Relaxed point defects in TaNb2B4 (Immm)

Each is one defect in a periodic cell, named by the atoms that it adds and removes. Nearby atoms may have rearranged, and its site needn't be the most stable one. Unless it was free, the lattice is the bulk crystal's, which may come from another functional.

One interstitial Co atom (B40CoNb20Ta10), relaxed in PBEsol with the lattice free:
71
Lattice="0 0 -14.1227 9.4564 -3.3112 0 7.8812 -8.2755 7.0614" pbc="T T T"
B 3.158 -1.648 -12.292
Nb 4.725 -3.316 -11.567
Nb 7.895 -3.321 -11.557
Nb 9.481 -4.988 -9.709
Nb 3.157 -1.661 -9.704
Nb 6.311 -4.967 -9.485
B 7.911 -3.373 -9.005
B 7.901 -6.627 -8.944
B 11.04 -6.623 -8.947
B 4.722 -3.308 -8.944
B 6.354 -6.612 -7.952
B 9.476 -6.623 -7.992
B 12.603 -6.622 -7.992
B 9.505 -3.371 -8.017
B 6.268 -3.323 -7.952
Ta 7.926 -8.26 -7.092
Ta 11.032 -8.263 -7.089
Ta 11.047 -4.983 -7.089
Ta 4.696 -1.675 -7.092
Ta 14.166 -8.259 -7.05
Ta 7.913 -4.986 -7.05
B 12.597 -9.908 -6.187
B 6.324 -6.604 -6.166
B 9.473 -6.619 -6.172
B 12.606 -6.627 -6.172
B 6.299 -3.331 -6.166
B 0.025 -0.027 -6.187
B 14.19 -9.917 -5.209
B 7.901 -6.625 -5.207
B 11.04 -6.623 -5.225
B 4.722 -3.31 -5.207
B 7.889 -3.329 -5.209
Nb 9.482 -8.275 -4.469
Nb 12.615 -8.276 -4.469
Nb 6.311 -4.967 -4.452
Nb 9.465 -4.969 -4.469
Nb 3.141 -1.66 -4.469
Nb 14.195 -9.928 -2.607
Nb 7.895 -6.618 -2.615
Nb 11.04 -6.623 -2.648
Nb 4.728 -3.317 -2.615
Nb 7.884 -3.317 -2.607
B 9.478 -8.294 -1.908
B 12.605 -8.281 -1.912
B 9.474 -4.965 -1.912
B 3.145 -1.64 -1.908
B 6.311 -4.967 -1.837
B 11.052 -8.289 -0.943
B 14.181 -8.273 -0.889
B 7.898 -4.972 -0.889
B 1.571 -1.645 -0.943
Ta 15.783 -10.215 -0.14
Ta 6.296 -3.031 -0.14
Ta 9.499 -6.644 -0.042
Ta 12.58 -6.601 -0.042
B 13.902 -8.273 0.841
B 8.177 -4.973 0.841
B 11.014 -8.29 0.876
B 1.608 -1.645 0.876
Co 6.311 -4.967 0.954
B 9.464 -8.286 1.831
B 12.542 -8.283 1.869
B 9.537 -4.963 1.869
Nb 14.184 -9.925 2.565
Nb 7.898 -6.618 2.556
Nb 11.04 -6.623 2.587
B 6.311 -4.967 2.658
Nb 9.466 -8.273 4.419
Nb 12.598 -8.257 4.414
B 14.168 -9.872 5.118
B 12.575 -9.874 6.106
